Relaxed structures: Cmcm ZrSi2(010) on Cmcm ZrGe2(010)

1 cell of ZrSi2(010) on 1 of ZrGe2(010), with [001] along [001]; the film is strained by +3.5% and +2.7% in the plane and −2.1% along its normal. The learned potential PET-MAD placed the film on the substrate, for up to three pairs of terminations. DFT then relaxed up to 6 Å on each side of the interface, with the rest of the substrate held and the rest of the film rigid, and the same atoms of each slab alone.

The interface (8 Ge, 8 Si and 8 Zr atoms), relaxed in r2SCAN+rVV10:
24
Lattice="3.7623 0 0 0 3.81 0 0 0 40.32" pbc="T T F"
Ge 2.824 0.004 6.591
Ge 0.939 1.903 6.567
Zr 2.82 1.9 8.879
Ge 0.939 3.805 9.367
Ge 2.822 0 11.22
Zr 0.941 1.905 11.945
Ge 0.941 0 14.124
Ge 2.822 1.905 14.134
Zr 2.821 0 16.316
Ge 0.94 1.905 17.053
Ge 2.821 1.906 18.792
Zr 0.94 0.001 19.503
Si 2.821 0.001 21.621
Si 0.939 1.906 21.612
Zr 2.82 1.906 23.745
Si 0.939 0.001 24.477
Si 2.82 0.001 26.007
Zr 0.938 1.907 26.766
Si 0.938 0.002 28.872
Si 2.819 1.907 28.873
Zr 2.818 3.809 30.957
Si 0.938 1.905 31.808
Si 2.816 1.904 33.5
Zr 0.934 0.001 33.785

The strained slab of Cmcm ZrSi2(010) alone (8 Si and 4 Zr atoms), relaxed in r2SCAN+rVV10:
12
Lattice="3.7623 0 0 0 3.81 0 0 0 25.6" pbc="T T F"
Si 2.822 0.003 6.682
Si 0.94 1.907 6.653
Zr 2.821 1.907 8.905
Si 0.94 0.002 9.522
Si 2.822 0.002 11.095
Zr 0.94 1.907 11.854
Si 0.939 0.003 13.96
Si 2.821 1.908 13.961
Zr 2.82 0 16.045
Si 0.939 1.906 16.896
Si 2.818 1.905 18.588
Zr 0.936 0.001 18.874

The interface (8 Ge, 8 Si and 8 Zr atoms), relaxed in r2SCAN+rVV10:
24
Lattice="3.7623 0 0 0 3.81 0 0 0 40.32" pbc="T T F"
Ge 0.941 1.902 6.585
Zr 2.82 3.808 6.681
Ge 2.82 1.903 8.708
Zr 0.94 3.807 9.51
Ge 2.822 0 11.672
Ge 0.941 1.905 11.662
Zr 2.822 1.905 13.851
Ge 0.941 0 14.576
Ge 2.824 0.003 16.305
Zr 0.944 1.908 17.041
Ge 0.945 0.005 19.212
Ge 2.826 1.91 19.223
Zr 2.827 0.007 21.409
Si 0.947 1.912 22.158
Si 2.828 1.913 23.696
Zr 0.947 0.008 24.406
Si 2.828 0.009 26.537
Si 0.947 1.914 26.536
Zr 2.828 1.913 28.643
Si 0.948 0.008 29.401
Si 2.823 0.006 30.948
Zr 0.94 1.909 31.637
Si 0.948 0.008 33.769
Si 2.819 1.91 33.771

The strained slab of Cmcm ZrSi2(010) alone (8 Si and 4 Zr atoms), relaxed in r2SCAN+rVV10:
12
Lattice="3.7623 0 0 0 3.81 0 0 0 25.6" pbc="T T F"
Zr 2.829 0.012 6.702
Si 0.947 1.917 6.939
Si 2.829 1.917 8.686
Zr 0.948 0.012 9.53
Si 2.829 0.012 11.64
Si 0.947 1.917 11.639
Zr 2.829 1.917 13.746
Si 0.948 0.011 14.503
Si 2.824 0.01 16.051
Zr 0.941 1.912 16.74
Si 0.949 0.012 18.871
Si 2.82 1.913 18.874

The interface (8 Ge, 8 Si and 8 Zr atoms), relaxed in r2SCAN+rVV10:
24
Lattice="3.7623 0 0 0 3.81 0 0 0 40.96" pbc="T T F"
Ge 2.821 1.904 6.681
Zr 0.938 3.809 7.359
Ge 2.824 0 9.522
Ge 0.943 1.905 9.507
Zr 2.822 1.905 11.715
Ge 0.941 0 12.44
Ge 2.822 0 14.188
Zr 0.941 1.905 14.913
Ge 0.945 0 17.082
Ge 2.825 1.905 17.093
Zr 2.829 3.809 19.268
Ge 0.948 1.904 20.043
Si 2.831 1.905 21.697
Zr 0.95 0 22.351
Si 2.832 0 24.473
Si 0.951 1.905 24.465
Zr 2.832 1.905 26.588
Si 0.952 0 27.346
Si 2.833 3.809 28.87
Zr 0.951 1.905 29.629
Si 0.95 0.002 31.766
Si 2.833 1.907 31.773
Zr 2.829 3.808 33.864
Si 0.947 1.902 34.299

The strained slab of Cmcm ZrSi2(010) alone (8 Si and 4 Zr atoms), relaxed in r2SCAN+rVV10:
12
Lattice="3.7623 0 0 0 3.81 0 0 0 25.6" pbc="T T F"
Si 2.836 1.905 6.623
Zr 0.955 0 7.045
Si 0.954 1.906 9.145
Si 2.836 0 9.162
Zr 2.834 1.905 11.281
Si 0.954 0 12.039
Si 2.835 3.809 13.563
Zr 0.953 1.905 14.322
Si 0.952 0.001 16.459
Si 2.836 1.906 16.466
Zr 2.831 3.808 18.558
Si 0.949 1.902 18.992
